Relaxed structures: Pm-3m YbPd(110) on Pm-3m LaMg(110)

4 cells of YbPd(110) on 3 of LaMg(110), with [001] along [1-11]; the film is strained by +1.3% and +1.3% in the plane and −1.2% along its normal. The learned potential PET-MAD placed the film on the substrate, for up to three pairs of terminations. DFT then relaxed up to 6 Å on each side of the interface, with the rest of the substrate held and the rest of the film rigid, and the same atoms of each slab alone.

The interface (15 La, 15 Mg, 20 Pd and 20 Yb atoms), relaxed in r2SCAN+rVV10:
70
Lattice="3.9634 5.6052 0 -7.9269 5.6052 0 0 0 38.4" pbc="T T F"
Mg -1.983 2.794 7.174
La -3.965 5.597 7.167
La -0.001 5.597 7.167
Mg -5.946 8.399 7.174
Mg -1.983 8.399 7.174
La -3.965 11.202 7.167
La -3.965 2.804 9.883
La -0.001 2.804 9.883
Mg -5.942 5.608 9.851
Mg -1.978 5.608 9.851
Mg 1.985 5.608 9.851
La -3.965 8.409 9.883
La 0 0 12.665
Mg -1.982 2.803 12.665
Mg 1.982 2.803 12.665
La -3.963 5.605 12.665
La 0 5.605 12.665
Mg -1.982 8.408 12.665
Mg -5.859 5.736 15.332
Mg 1.873 5.554 15.399
La -3.901 8.521 15.437
La -0.077 2.768 15.494
Mg -1.963 5.654 15.54
La -3.973 2.855 15.657
La 0.04 0.149 17.938
Mg 2.046 2.946 18.152
La -4.207 5.517 18.267
La 0.23 5.914 18.372
Mg -1.527 3.044 18.641
Mg -2.502 8.425 18.572
Pd -5.943 4.67 20.714
Pd -4.102 7.267 20.671
Pd -2.112 1.569 20.87
Yb 0.847 1.782 21.003
Yb 2.976 4.455 21.041
Pd -0.002 4.616 20.977
Yb -2.941 4.51 21.159
Yb -1.095 7.416 21.176
Yb -4.993 5.992 23.387
Pd -0.029 0.357 23.481
Yb -1.022 3.14 23.467
Pd -4.001 3.168 23.541
Pd 1.93 3.153 23.48
Yb 0.974 5.951 23.469
Yb -3.019 8.781 23.45
Pd -2.006 5.957 23.554
Pd -2.015 1.76 25.924
Yb 0.958 1.76 25.924
Pd -5.978 4.563 25.924
Yb -3.006 4.563 25.924
Pd -0.033 4.563 25.924
Yb 2.94 4.563 25.924
Pd -3.996 7.366 25.924
Yb -1.024 7.365 25.924
Yb -1.026 3.163 28.364
Yb -4.989 5.966 28.364
Yb 0.956 5.966 28.364
Yb -3.007 8.768 28.364
Pd -0.035 0.36 28.556
Pd -3.998 3.163 28.556
Pd 1.947 3.163 28.556
Pd -2.017 5.965 28.556
Pd -2.02 1.764 30.634
Pd -5.984 4.567 30.634
Pd -0.039 4.567 30.634
Pd -4.002 7.37 30.634
Yb 0.953 1.765 31.056
Yb -3.011 4.568 31.056
Yb 2.935 4.568 31.056
Yb -1.029 7.37 31.056

The strained slab of Pm-3m YbPd(110) alone (20 Pd and 20 Yb atoms), relaxed in r2SCAN+rVV10:
40
Lattice="3.9634 5.6052 0 -7.9269 5.6052 0 0 0 24" pbc="T T F"
Yb 0.93 1.951 6.998
Yb -2.87 4.638 6.998
Yb 3.076 4.638 6.999
Yb -1.052 7.557 6.998
Pd -2.029 1.797 7.309
Pd -5.856 4.792 7.309
Pd 0.089 4.792 7.309
Pd -4.01 7.402 7.309
Pd 0.021 0.492 9.461
Pd -3.943 3.295 9.461
Pd 2.003 3.294 9.461
Pd -1.961 6.097 9.461
Yb -0.969 3.294 9.564
Yb -4.933 6.097 9.609
Yb 1.013 6.097 9.609
Yb -2.951 8.899 9.564
Pd -1.957 1.891 12.01
Yb 1.015 1.891 12.01
Pd -5.921 4.694 12.01
Yb -2.948 4.694 12.01
Pd 0.025 4.694 12.01
Yb 2.997 4.694 12.01
Pd -3.939 7.496 12.01
Yb -0.966 7.496 12.01
Yb -0.968 3.294 14.449
Yb -4.932 6.097 14.449
Yb 1.014 6.097 14.449
Yb -2.95 8.899 14.449
Pd 0.023 0.491 14.641
Pd -3.941 3.294 14.641
Pd 2.004 3.294 14.641
Pd -1.959 6.096 14.641
Pd -1.963 1.895 16.72
Pd -5.926 4.698 16.72
Pd 0.019 4.698 16.72
Pd -3.945 7.501 16.72
Yb 1.01 1.896 17.142
Yb -2.953 4.699 17.142
Yb 2.992 4.699 17.142
Yb -0.971 7.501 17.142
